Relaxed point defects in Li3Ga2N3 (P3m1)

Each is one defect in a periodic cell, named by the atoms that it adds and removes. Nearby atoms may have rearranged, and its site needn't be the most stable one. Unless it was free, the lattice is the bulk crystal's, which may come from another functional.

N in place of one Ga atom (Ga17Li27N28, charge -4), loosely relaxed in r2SCAN:
72
Lattice="-9.8894 0 0 -4.9447 -8.5645 0 -4.9447 2.8548 8.4542" pbc="T T T"
N -8.31 -2.814 0.002
Li -4.963 -0.951 0.345
Li -8.27 -6.661 0.382
Li -4.973 -6.73 0.446
Li -11.594 -6.619 0.383
Li -9.936 -3.785 0.406
Li -3.345 -3.806 0.416
Li -6.675 -3.773 0.473
Li -8.416 -0.805 0.692
Ga -3.203 -0.071 1.829
Li -10.274 -0.027 1.78
Ga -13.261 -5.73 1.949
Ga -9.912 -5.702 1.888
Ga -4.993 -2.827 1.948
Ga -11.587 -2.741 1.886
Ga -6.43 0.101 1.906
Ga -6.605 -5.724 1.955
Ga -8.375 -2.783 2.042
N -8.276 -6.675 2.501
N -11.526 -6.58 2.476
N -9.978 -3.892 2.55
N -13.248 -3.813 2.529
N -4.843 -0.924 2.511
N -14.889 -6.56 2.606
N -6.662 -3.82 2.57
N -9.026 -1.093 2.656
N -11.754 -1.032 2.749
N -7.526 -0.999 2.844
Li -8.501 0.514 3.742
Li -14.862 -4.817 3.834
Li -11.54 -4.753 3.782
Li -8.283 -4.753 3.816
Li -11.347 0.761 3.822
Li -4.804 0.891 3.832
Li -13.219 -1.824 3.869
Li -10.235 -1.788 3.925
Li -6.44 -1.986 3.957
N -14.86 -4.741 5.812
N -11.605 -4.746 5.775
N -8.25 -4.734 5.766
N -8.294 0.93 5.849
N -4.987 0.943 5.8
N -13.228 -1.881 5.885
N -9.956 -1.898 5.907
N -6.621 -1.918 5.893
N -11.582 0.958 5.87
Ga -16.514 -5.692 6.267
Ga -13.218 -5.719 6.264
Ga -9.924 -5.692 6.326
Ga -14.857 -2.848 6.319
Ga -8.295 -2.849 6.287
Ga -6.622 0.002 6.282
Ga -11.591 -2.887 6.353
Ga -13.258 0.041 6.376
Ga -9.931 0.014 6.384
Li -18.152 -4.76 7.839
Li -14.883 -4.732 7.846
Li -16.528 -1.912 7.878
Li -13.222 -1.873 7.909
Li -9.95 -1.927 7.923
Li -11.571 -4.942 7.952
Li -11.664 1.026 7.961
Li -15.031 1.096 8.048
Li -8.099 1.051 7.97
N -9.872 -5.627 8.228
N -13.292 -5.658 8.338
N -16.499 -5.651 8.362
N -11.592 -2.855 8.409
N -14.857 -2.843 8.362
N -8.29 -2.846 8.386
N -6.637 -0.075 8.392
N -9.948 0.012 8.422

N in place of one Ga atom (Ga17Li27N28, charge +1, atomic moments summing to 0.8 μB), loosely relaxed in r2SCAN:
72
Lattice="-9.8894 0 0 -4.9447 -8.5645 0 -4.9447 2.8548 8.4542" pbc="T T T"
N -6.569 -5.754 0.023
N -3.242 0.002 0.024
Li -11.561 -6.627 0.389
Li -9.931 -3.799 0.391
Li -6.583 -3.823 0.418
Li -3.301 -3.801 0.411
Li -8.089 -1.037 0.384
Li -4.924 -0.951 0.419
Li -8.217 -6.676 0.471
N -9.715 -0.088 0.495
Li -4.965 -6.709 0.718
Li -1.603 -0.901 0.736
N -9.474 -0.229 1.737
Ga -8.304 -2.959 1.896
Ga -4.968 -2.842 1.942
Ga -6.539 0.105 1.894
Ga -13.23 -5.662 1.982
Ga -9.906 -5.699 1.964
Ga -6.604 -5.689 2.042
Ga -11.602 -2.835 1.988
Ga -3.325 -0.01 2.048
N -8.453 -0.803 2.375
N -11.567 -6.64 2.59
N -8.286 -6.639 2.608
N -13.218 -3.793 2.602
N -9.924 -3.793 2.596
N -6.666 -3.719 2.608
N -5.065 -0.936 2.608
N -14.85 -6.398 2.757
N -11.776 -1.072 2.769
Li -11.285 0.794 3.755
Li -14.769 -4.745 3.944
Li -11.656 -4.684 3.882
Li -8.182 -4.675 3.869
Li -13.171 -1.964 3.943
Li -10.134 -1.759 3.871
Li -4.989 0.855 3.87
Li -8.475 1.086 3.868
Li -6.401 -2.014 3.954
Ga -9.876 -5.718 5.821
N -11.513 -4.77 5.9
N -8.242 -4.768 5.862
N -14.815 -4.748 5.918
N -13.192 -1.926 5.917
N -9.896 -1.904 5.877
N -6.596 -1.899 5.898
N -11.509 0.935 5.854
N -8.246 0.956 5.878
N -4.935 0.954 5.868
Ga -16.449 -5.734 6.254
Ga -8.258 -2.833 6.315
Ga -13.147 -0.018 6.253
Ga -9.865 -0.014 6.343
Ga -6.62 0.008 6.32
Ga -13.182 -5.726 6.366
Ga -14.841 -2.855 6.377
Ga -11.526 -2.845 6.362
Li -18.15 -4.767 7.864
Li -11.454 -4.806 7.936
Li -14.812 -4.748 7.932
Li -9.89 -1.961 7.948
Li -16.506 -1.89 7.917
Li -13.184 -1.926 7.935
Li -11.494 0.925 7.869
Li -14.837 0.979 7.87
Li -8.188 0.982 7.954
N -16.477 -5.701 8.41
N -8.275 -2.895 8.436
N -14.844 -2.848 8.448
N -13.193 -0.003 8.415
N -9.881 -0.005 8.438
N -6.573 0.051 8.441

N in place of one Ga atom (Ga17Li27N28, charge -1, atomic moments summing to 0.7 μB), loosely relaxed in r2SCAN:
72
Lattice="-9.8894 0 0 -4.9447 -8.5645 0 -4.9447 2.8548 8.4542" pbc="T T T"
Li -8.204 -6.601 0.328
Li -6.589 -3.782 0.334
Li -3.312 -3.783 0.327
Li -11.519 -6.633 0.394
Li -9.827 -3.77 0.368
Li -8.302 -0.906 0.423
Li -4.966 -0.948 0.361
Li -1.582 -0.907 0.384
Li -9.689 0.316 1.749
Ga -6.434 -5.727 1.804
Ga -13.268 -5.748 1.863
Ga -9.854 -5.682 1.899
Ga -11.525 -3.093 1.866
Ga -4.954 -2.859 1.889
Ga -8.177 -2.801 1.887
Ga -3.493 0.15 1.867
Ga -6.625 0.013 1.952
N -11.508 -6.625 2.531
N -8.199 -6.62 2.545
N -9.842 -3.792 2.543
N -6.569 -3.809 2.511
N -13.191 -3.793 2.556
N -11.744 -1.059 2.605
N -8.136 -0.986 2.625
N -4.936 -0.948 2.557
N -14.81 -6.484 2.746
N -10.973 -0.588 3.388
Li -8.154 -4.749 3.83
Li -6.599 -1.87 3.839
Li -8.454 0.89 3.846
Li -11.574 -4.873 3.875
Li -14.821 -4.765 3.878
Li -13.42 -2.02 3.885
Li -9.471 -1.86 3.946
Li -4.998 1.046 3.865
Li -16.271 -7.212 3.967
N -11.545 -4.739 5.824
N -8.222 -4.726 5.821
N -13.167 -1.88 5.812
N -6.58 -1.886 5.838
N -4.943 0.957 5.795
N -14.828 -4.73 5.883
N -9.857 -1.889 5.886
N -11.528 0.998 5.895
N -8.24 0.969 5.869
Ga -13.178 0.032 6.243
Ga -6.582 0.022 6.195
Ga -13.162 -5.674 6.277
Ga -9.879 -5.688 6.349
Ga -8.215 -2.854 6.331
Ga -14.817 -2.828 6.287
Ga -11.517 -2.845 6.272
Ga -16.508 -5.653 6.367
Ga -9.895 -0.001 6.351
Li -13.183 -1.852 7.832
Li -14.825 0.949 7.837
Li -14.825 -4.727 7.887
Li -16.434 -1.858 7.865
Li -11.573 0.993 7.892
Li -8.208 0.985 7.887
Li -18.303 -4.645 7.996
Li -11.345 -4.64 7.977
Li -9.877 -2.099 7.969
N -11.595 -2.781 8.348
N -4.947 2.791 8.293
N -16.49 -5.671 8.425
N -13.167 -5.68 8.429
N -18.03 -2.783 8.393
N -14.809 -2.821 8.383
N -13.175 0.027 8.371
N -9.885 0.017 8.393
N -6.577 0.024 8.427

N in place of one Ga atom (Ga17Li27N28, charge -3, atomic moments summing to 0.7 μB), loosely relaxed in r2SCAN:
72
Lattice="-9.8894 0 0 -4.9447 -8.5645 0 -4.9447 2.8548 8.4542" pbc="T T T"
Li -8.215 -6.61 0.326
Li -3.295 -3.79 0.346
Li -11.512 -6.627 0.408
Li -9.844 -3.767 0.368
Li -6.574 -3.777 0.388
Li -4.962 -0.923 0.384
Li -1.588 -0.91 0.375
Li -8.325 -0.882 0.469
Ga -6.44 -5.753 1.833
Ga -11.526 -2.92 1.839
Ga -3.343 0.074 1.839
Ga -13.264 -5.751 1.877
Ga -9.852 -5.676 1.889
Ga -8.194 -2.792 1.924
Ga -4.91 -2.835 1.937
Li -9.905 0.142 1.881
Ga -6.62 0.024 1.962
N -11.736 -1.053 2.337
N -11.489 -6.615 2.523
N -8.21 -6.634 2.51
N -13.153 -3.807 2.525
N -9.866 -3.785 2.51
N -6.559 -3.799 2.53
N -4.926 -0.904 2.539
N -8.124 -0.98 2.637
N -14.808 -6.505 2.734
N -11.171 -0.7 3.553
Li -11.587 -4.807 3.821
Li -8.126 -4.764 3.81
Li -6.591 -1.858 3.844
Li -8.588 0.788 3.83
Li -4.945 0.987 3.826
Li -14.823 -4.784 3.867
Li -13.07 -1.798 3.866
Li -9.661 -1.827 3.96
Li -11.356 1.171 3.978
N -11.537 -4.722 5.792
N -8.211 -4.716 5.8
N -13.161 -1.871 5.838
N -6.566 -1.894 5.82
N -4.929 0.947 5.772
N -8.252 0.965 5.837
N -14.836 -4.717 5.859
N -9.835 -1.903 5.948
N -11.517 1.023 5.954
Ga -6.586 0.019 6.243
Ga -13.162 -5.669 6.289
Ga -9.871 -5.688 6.339
Ga -8.203 -2.851 6.342
Ga -14.804 -2.822 6.261
Ga -11.504 -2.833 6.285
Ga -13.155 0.045 6.254
Ga -16.508 -5.647 6.379
Ga -9.899 -0.007 6.362
Li -13.176 -1.843 7.85
Li -14.815 0.954 7.826
Li -14.827 -4.716 7.868
Li -16.43 -1.87 7.852
Li -11.573 1.006 7.927
Li -8.215 0.988 7.868
Li -18.325 -4.637 8.046
Li -11.35 -4.643 7.976
Li -9.867 -2.105 7.988
N -9.894 -5.773 8.263
N -13.186 -5.666 8.342
N -6.578 0.005 8.329
N -16.497 -5.654 8.431
N -18.021 -2.789 8.396
N -14.807 -2.817 8.369
N -11.595 -2.781 8.367
N -13.175 0.033 8.397
N -9.876 0.029 8.423

Li in place of one N atom (Ga18Li28N26, charge +2), loosely relaxed in r2SCAN:
72
Lattice="-9.8894 0 0 -4.9447 -8.5645 0 -4.9447 2.8548 8.4542" pbc="T T T"
N -13.186 -5.711 0.005
N -6.592 -5.71 0.005
N -9.888 0.004 0.009
Li -4.944 -0.951 0.333
Li -11.535 -6.661 0.388
Li -8.243 -6.662 0.385
Li -4.944 -6.66 0.43
Li -9.888 -3.804 0.373
Li -6.591 -3.802 0.387
Li -3.296 -3.803 0.389
Li -8.237 -0.95 0.39
Li -1.649 -0.951 0.388
Ga -13.122 -5.674 1.945
Ga -9.887 -5.7 1.914
Ga -6.659 -5.671 1.943
Ga -11.53 -2.858 1.914
Ga -8.245 -2.857 1.914
Ga -4.944 -2.825 1.873
Ga -9.888 -0.083 1.943
Ga -6.565 -0.017 1.871
Ga -3.322 -0.017 1.87
N -4.943 -0.953 2.527
N -11.519 -6.688 2.583
N -8.258 -6.691 2.582
N -13.197 -3.78 2.581
N -9.887 -3.807 2.555
N -6.58 -3.78 2.578
N -11.567 -0.956 2.58
N -8.21 -0.957 2.578
Li -11.517 -4.744 3.908
Li -8.256 -4.737 3.907
Li -14.836 -4.295 3.896
Li -13.178 -1.908 3.878
Li -9.885 -1.939 3.909
Li -6.604 -1.908 3.878
Li -11.941 0.716 3.9
Li -7.837 0.713 3.899
Li -4.946 0.96 3.881
Li -14.834 -6.672 4.787
N -14.834 -4.793 5.806
N -11.503 0.974 5.807
N -8.278 0.971 5.807
N -11.522 -4.747 5.883
N -8.259 -4.749 5.881
N -13.174 -1.909 5.864
N -9.888 -1.925 5.881
N -6.607 -1.907 5.863
N -4.944 0.966 5.868
Ga -16.531 -5.678 6.348
Ga -13.138 -5.68 6.347
Ga -9.89 -5.703 6.284
Ga -11.531 -2.855 6.287
Ga -8.245 -2.858 6.292
Ga -14.836 -2.841 6.313
Ga -13.193 -0.005 6.312
Ga -6.585 -0.003 6.312
Ga -9.891 -0.061 6.353
Li -14.834 -4.758 7.872
Li -18.155 -4.744 7.92
Li -11.512 -4.744 7.919
Li -16.486 -1.904 7.896
Li -13.181 -1.904 7.896
Li -9.889 -1.935 7.921
Li -14.833 0.958 7.896
Li -11.537 0.952 7.871
Li -8.241 0.951 7.872
N -16.484 -5.707 8.382
N -13.183 -5.707 8.382
N -14.833 -2.863 8.396
N -13.177 0.006 8.396
N -9.889 -0.003 8.383
N -6.601 0.006 8.397

Li in place of one N atom (Ga18Li28N26, charge +4), loosely relaxed in r2SCAN:
72
Lattice="-9.8894 0 0 -4.9447 -8.5645 0 -4.9447 2.8548 8.4542" pbc="T T T"
N -13.211 -5.732 0.032
N -9.932 -5.736 0.022
N -6.621 -0.014 0.031
Li -6.632 -3.831 0.441
Li -3.328 -3.838 0.419
Li -4.986 -0.966 0.417
Li -1.66 -0.961 0.363
Li -11.581 -6.687 0.519
Li -8.282 -6.66 0.45
Li -4.946 -6.684 0.483
Li -9.906 -3.845 0.452
Li -8.258 -0.945 0.484
Ga -11.564 -2.837 1.928
Ga -9.942 -0.033 1.943
Ga -3.294 -0.035 1.928
Ga -13.216 -5.701 2.003
Ga -9.927 -5.735 2.019
Ga -6.625 -5.735 1.968
Ga -8.274 -2.872 1.968
Ga -4.966 -2.869 1.99
Ga -6.597 -0.03 2.002
N -11.571 -0.973 2.528
N -14.87 -6.691 2.619
N -8.266 -6.718 2.578
N -13.198 -3.782 2.57
N -9.946 -3.804 2.579
N -6.609 -3.82 2.565
N -8.28 -0.971 2.617
N -4.929 -0.976 2.568
N -11.594 -6.693 2.705
Li -8.425 0.835 3.663
Li -14.919 -4.789 3.926
Li -8.249 -4.764 3.949
Li -11.612 -4.352 3.88
Li -6.656 -1.959 3.926
Li -13.216 -1.93 3.908
Li -9.879 -1.916 3.91
Li -4.61 0.669 3.897
Li -11.538 0.966 3.909
Li -11.274 -6.515 4.676
N -11.532 -4.825 5.831
N -4.997 0.988 5.834
N -14.892 -4.763 5.899
N -8.241 -4.765 5.925
N -9.919 -1.966 5.896
N -6.626 -1.96 5.903
N -13.223 -1.93 5.902
N -11.604 0.952 5.89
Ga -16.52 -5.719 6.394
Ga -14.853 -2.869 6.372
Ga -11.583 -2.866 6.373
Ga -8.267 -2.892 6.396
Ga -13.218 -0.039 6.377
Ga -9.823 -5.674 6.459
Ga -13.232 -5.346 6.48
Ga -10.267 -0.221 6.478
Ga -6.298 -0.229 6.482
Li -13.222 -1.93 7.95
Li -8.282 0.924 7.945
Li -18.12 -4.756 7.992
Li -14.932 -4.753 7.994
Li -11.51 -4.757 7.975
Li -16.524 -1.996 7.998
Li -9.904 -1.991 7.988
Li -14.815 0.969 7.977
Li -11.617 0.979 7.986
N -13.21 -5.734 8.355
N -11.564 -2.889 8.43
N -13.225 -0.012 8.431
N -9.917 -0.017 8.371
N -6.623 -0.013 8.356
N -4.957 2.845 8.44

Li in place of one N atom (Ga18Li28N26, charge -2), loosely relaxed in r2SCAN:
72
Lattice="-9.8894 0 0 -4.9447 -8.5645 0 -4.9447 2.8548 8.4542" pbc="T T T"
Li -4.946 -0.958 0.336
Li -9.887 -3.806 0.409
Li -4.942 -6.65 0.465
Li -11.579 -6.641 0.481
Li -8.202 -6.643 0.465
Li -6.594 -3.864 0.476
Li -3.294 -3.865 0.486
Li -8.294 -0.923 0.496
Li -1.6 -0.919 0.49
Ga -9.883 -5.725 1.932
Ga -11.547 -2.842 1.936
Ga -8.225 -2.85 1.94
Ga -4.945 -2.827 1.898
Ga -6.556 -0.031 1.903
Ga -3.339 -0.029 1.904
Ga -13.271 -5.777 2.217
Ga -6.499 -5.791 2.163
Ga -9.898 0.146 2.232
N -9.889 -3.811 2.539
N -4.949 -0.967 2.535
N -11.413 -6.727 2.563
N -8.348 -6.718 2.58
N -13.169 -3.687 2.581
N -6.602 -3.711 2.584
N -11.648 -1.021 2.587
N -8.135 -1.026 2.585
Li -13.149 -1.921 3.847
Li -11.556 -4.76 3.879
Li -8.193 -4.775 3.872
Li -14.795 -4.336 3.866
Li -6.622 -1.918 3.861
Li -9.873 -1.838 3.872
Li -11.882 0.717 3.867
Li -7.891 0.753 3.869
Li -4.944 1.008 3.851
Li -14.844 -6.633 4.02
N -14.836 -4.769 5.82
N -8.24 0.946 5.839
N -11.538 0.951 5.83
N -11.538 -4.76 5.858
N -8.244 -4.759 5.857
N -13.186 -1.906 5.852
N -9.89 -1.912 5.86
N -6.597 -1.905 5.861
N -4.946 0.959 5.862
Ga -16.501 -5.707 6.31
Ga -13.171 -5.711 6.3
Ga -11.53 -2.863 6.345
Ga -14.836 -2.843 6.328
Ga -13.201 -0.006 6.33
Ga -9.889 -0.019 6.293
Ga -6.58 -0.007 6.334
Ga -9.889 -5.696 6.35
Ga -8.25 -2.863 6.35
Li -18.142 -4.754 7.932
Li -11.527 -4.754 7.926
Li -14.836 -4.741 7.89
Li -16.498 -1.915 7.913
Li -13.173 -1.914 7.904
Li -9.889 -1.917 7.92
Li -11.562 0.934 7.899
Li -8.219 0.934 7.904
Li -14.834 0.973 7.915
N -16.484 -5.714 8.381
N -13.187 -5.712 8.385
N -9.89 -5.695 8.443
N -14.833 -2.855 8.389
N -11.536 -2.861 8.42
N -8.246 -2.861 8.431
N -13.19 -0.005 8.394
N -9.891 -0.006 8.383
N -6.586 -0.003 8.398

Li in place of one N atom (Ga18Li28N26, charge -4), loosely relaxed in r2SCAN:
72
Lattice="-9.8894 0 0 -4.9447 -8.5645 0 -4.9447 2.8548 8.4542" pbc="T T T"
Li -4.957 -6.629 0.384
Li -9.887 -3.814 0.416
Li -4.946 -0.954 0.355
Li -11.687 -6.588 0.506
Li -8.06 -6.578 0.541
Li -6.582 -4.005 0.531
Li -3.305 -3.974 0.51
Li -8.375 -0.87 0.504
Li -1.52 -0.86 0.51
Ga -9.89 -5.755 1.938
Ga -11.557 -2.836 1.933
Ga -8.215 -2.844 1.937
Ga -4.95 -2.843 1.903
Ga -6.587 -0.02 1.907
Ga -3.32 -0.015 1.917
Ga -9.89 0.409 2.417
Ga -13.506 -5.882 2.462
Ga -6.172 -5.915 2.527
N -9.891 -3.819 2.508
N -4.955 -0.964 2.493
N -8.369 -6.758 2.624
N -11.462 -6.734 2.589
N -13.184 -3.691 2.586
N -6.586 -3.683 2.601
N -11.638 -1.004 2.604
N -8.157 -1.001 2.593
Li -8.107 -4.851 3.782
Li -11.617 -4.81 3.786
Li -13.164 -1.915 3.8
Li -6.605 -1.915 3.81
Li -9.886 -1.737 3.773
Li -4.955 0.978 3.809
Li -14.799 -4.32 3.988
Li -11.913 0.751 3.962
Li -7.873 0.759 3.959
Li -14.832 -6.645 4.73
N -11.545 -4.775 5.73
N -8.238 -4.771 5.737
N -9.884 -1.887 5.721
N -13.226 -1.89 5.772
N -6.56 -1.887 5.784
N -4.949 0.91 5.792
N -14.832 -4.787 5.923
N -11.521 0.958 5.909
N -8.265 0.961 5.905
Ga -11.534 -2.858 6.231
Ga -8.245 -2.861 6.241
Ga -9.89 -5.713 6.256
Ga -14.836 -2.842 6.319
Ga -9.892 -0.073 6.348
Ga -13.203 -0.015 6.32
Ga -6.582 -0.011 6.322
Ga -16.547 -5.679 6.359
Ga -13.122 -5.679 6.358
Li -18.181 -4.73 7.838
Li -11.494 -4.73 7.828
Li -16.502 -1.918 7.84
Li -13.165 -1.924 7.832
Li -9.891 -1.949 7.812
Li -14.839 0.969 7.851
Li -14.826 -4.707 7.955
Li -11.583 0.907 7.954
Li -8.199 0.919 7.952
N -11.535 -2.852 8.148
N -9.891 -5.709 8.202
N -8.241 -2.849 8.176
N -16.508 -5.702 8.396
N -13.159 -5.701 8.401
N -14.833 -2.841 8.4
N -13.207 -0.015 8.396
N -9.889 -0.029 8.393
N -6.576 -0.01 8.396

Li in place of one N atom (Ga18Li28N26, charge +1, atomic moments summing to 0.6 μB), loosely relaxed in r2SCAN:
72
Lattice="-9.8894 0 0 -4.9447 -8.5645 0 -4.9447 2.8548 8.4542" pbc="T T T"
N -9.887 0.004 0.024
Li -4.942 -0.942 0.332
Li -11.552 -6.651 0.418
Li -4.948 -6.668 0.414
Li -8.22 -6.646 0.421
Li -9.889 -3.805 0.375
Li -6.593 -3.8 0.39
Li -3.297 -3.8 0.393
Li -8.255 -0.948 0.426
Li -1.627 -0.944 0.431
Ga -9.888 -5.708 1.921
Ga -11.538 -2.863 1.915
Ga -8.237 -2.865 1.912
Ga -4.948 -2.809 1.877
Ga -6.572 -0.024 1.878
Ga -3.312 -0.016 1.876
Ga -13.217 -5.661 1.959
Ga -6.547 -5.652 1.966
Ga -9.872 -0.022 2.057
N -9.89 -3.814 2.546
N -4.938 -0.935 2.525
N -11.552 -6.681 2.574
N -8.23 -6.68 2.573
N -13.198 -3.759 2.58
N -6.587 -3.743 2.575
N -11.606 -1.002 2.574
N -8.16 -1.016 2.573
Li -11.532 -4.758 3.894
Li -8.236 -4.759 3.891
Li -14.846 -4.309 3.874
Li -13.168 -1.916 3.866
Li -9.886 -1.92 3.896
Li -6.622 -1.92 3.865
Li -11.884 0.676 3.877
Li -7.903 0.665 3.875
Li -4.946 0.948 3.88
Li -14.836 -6.687 4.703
N -14.834 -4.793 5.797
N -11.508 0.973 5.801
N -8.27 0.973 5.803
N -11.526 -4.75 5.875
N -8.252 -4.751 5.875
N -13.178 -1.908 5.856
N -9.89 -1.915 5.873
N -6.605 -1.91 5.859
N -4.946 0.967 5.864
Ga -16.524 -5.682 6.348
Ga -13.142 -5.682 6.346
Ga -9.889 -5.7 6.31
Ga -11.531 -2.858 6.303
Ga -8.251 -2.859 6.298
Ga -14.835 -2.844 6.31
Ga -13.197 -0.004 6.313
Ga -9.888 -0.048 6.342
Ga -6.584 -0.003 6.313
Li -18.154 -4.749 7.927
Li -14.832 -4.746 7.879
Li -11.514 -4.748 7.926
Li -16.489 -1.907 7.893
Li -13.182 -1.906 7.891
Li -9.89 -1.925 7.916
Li -14.835 0.965 7.9
Li -11.546 0.957 7.873
Li -8.23 0.959 7.875
N -16.485 -5.703 8.38
N -13.18 -5.701 8.38
N -14.835 -2.864 8.398
N -8.247 -2.851 8.447
N -11.534 -2.848 8.439
N -13.18 0.003 8.384
N -9.889 0.007 8.38
N -6.6 0.003 8.389

Li in place of one N atom (Ga18Li28N26, charge -1, atomic moments summing to 0.7 μB), loosely relaxed in r2SCAN:
72
Lattice="-9.8894 0 0 -4.9447 -8.5645 0 -4.9447 2.8548 8.4542" pbc="T T T"
N -4.943 -8.554 0.005
Li -4.943 -0.948 0.332
Li -4.948 -6.675 0.437
Li -9.888 -3.805 0.397
Li -6.594 -3.83 0.442
Li -3.296 -3.827 0.442
Li -11.568 -6.644 0.464
Li -8.202 -6.639 0.467
Li -8.287 -0.93 0.485
Li -1.598 -0.926 0.489
Ga -9.887 -5.718 1.935
Ga -11.549 -2.857 1.931
Ga -8.226 -2.859 1.932
Ga -4.948 -2.814 1.89
Ga -6.561 -0.034 1.897
Ga -3.329 -0.029 1.895
Ga -13.292 -5.714 2.077
Ga -6.465 -5.711 2.088
Ga -9.877 0.09 2.249
N -9.89 -3.814 2.545
N -4.943 -0.952 2.534
N -11.475 -6.704 2.575
N -8.304 -6.704 2.579
N -13.184 -3.721 2.582
N -6.594 -3.714 2.582
N -11.653 -1.033 2.584
N -8.123 -1.04 2.584
Li -11.556 -4.778 3.881
Li -8.204 -4.786 3.878
Li -14.832 -4.312 3.866
Li -13.156 -1.925 3.859
Li -9.882 -1.891 3.887
Li -6.626 -1.926 3.863
Li -11.872 0.671 3.865
Li -7.906 0.681 3.867
Li -4.943 0.975 3.871
Li -14.844 -6.666 4.274
N -14.833 -4.777 5.805
N -11.528 0.964 5.813
N -8.248 0.964 5.818
N -11.535 -4.753 5.866
N -8.244 -4.753 5.867
N -13.18 -1.908 5.861
N -9.889 -1.911 5.873
N -6.602 -1.908 5.866
N -4.945 0.963 5.866
Ga -16.506 -5.698 6.327
Ga -13.161 -5.698 6.325
Ga -11.528 -2.861 6.34
Ga -8.252 -2.862 6.336
Ga -14.834 -2.842 6.323
Ga -13.199 -0.004 6.327
Ga -9.888 -0.021 6.301
Ga -6.58 -0.003 6.328
Ga -9.889 -5.696 6.353
Li -18.143 -4.755 7.935
Li -11.525 -4.754 7.933
Li -14.831 -4.739 7.889
Li -16.494 -1.912 7.91
Li -13.175 -1.912 7.906
Li -9.89 -1.916 7.925
Li -11.559 0.948 7.89
Li -14.834 0.973 7.914
Li -8.219 0.951 7.892
N -16.482 -5.706 8.382
N -13.183 -5.705 8.383
N -14.834 -2.859 8.398
N -11.531 -2.853 8.44
N -13.186 -0.001 8.391
N -9.889 0.005 8.38
N -6.593 -0.001 8.395
N -8.248 -2.854 8.451

Li in place of one N atom (Ga18Li28N26, charge -3, atomic moments summing to 0.6 μB), loosely relaxed in r2SCAN:
72
Lattice="-9.8894 0 0 -4.9447 -8.5645 0 -4.9447 2.8548 8.4542" pbc="T T T"
Li -4.945 -0.952 0.341
Li -5.026 -6.655 0.387
Li -3.296 -3.87 0.45
Li -9.881 -3.808 0.414
Li -11.599 -6.624 0.453
Li -8.072 -6.579 0.542
Li -6.591 -3.995 0.532
Li -8.353 -0.889 0.494
Li -1.544 -0.88 0.506
Ga -9.885 -5.735 1.934
Ga -11.546 -2.849 1.932
Ga -8.211 -2.842 1.933
Ga -4.96 -2.84 1.903
Ga -6.583 -0.021 1.901
Ga -3.325 -0.019 1.909
Ga -13.421 -5.804 2.069
Ga -9.898 0.315 2.391
N -9.882 -3.813 2.522
N -4.954 -0.961 2.499
N -8.361 -6.754 2.602
N -11.507 -6.695 2.568
Ga -6.217 -5.887 2.629
N -13.183 -3.746 2.563
N -6.584 -3.687 2.608
N -11.644 -1.017 2.595
N -8.16 -0.994 2.589
Li -11.622 -4.824 3.792
Li -8.177 -4.785 3.841
Li -13.154 -1.924 3.795
Li -6.623 -1.923 3.824
Li -9.876 -1.815 3.821
Li -4.949 0.985 3.817
Li -7.891 0.78 3.898
Li -14.748 -4.331 3.957
Li -11.905 0.7 3.969
Li -14.847 -6.68 4.688
N -11.547 -4.781 5.741
N -8.239 -4.753 5.807
N -13.214 -1.893 5.773
N -9.864 -1.893 5.775
N -6.585 -1.896 5.825
N -4.947 0.934 5.811
N -14.82 -4.784 5.893
N -11.526 0.95 5.908
N -8.271 0.97 5.861
Ga -16.53 -5.685 6.344
Ga -9.897 -5.702 6.292
Ga -11.529 -2.865 6.252
Ga -8.245 -2.858 6.294
Ga -14.833 -2.838 6.315
Ga -13.207 -0.017 6.329
Ga -6.582 -0.002 6.312
Ga -13.128 -5.682 6.361
Ga -9.894 -0.062 6.35
Li -11.521 -4.743 7.835
Li -13.166 -1.924 7.838
Li -18.173 -4.738 7.883
Li -14.804 -4.718 7.931
Li -16.49 -1.908 7.874
Li -9.9 -1.939 7.852
Li -11.576 0.91 7.945
Li -8.204 0.946 7.92
Li -14.841 0.97 7.868
N -11.54 -2.856 8.172
N -9.898 -5.703 8.269
N -8.242 -2.845 8.325
N -16.495 -5.702 8.393
N -13.163 -5.704 8.396
N -14.828 -2.845 8.396
N -13.202 -0.013 8.398
N -9.884 -0.019 8.394
N -6.583 0 8.39
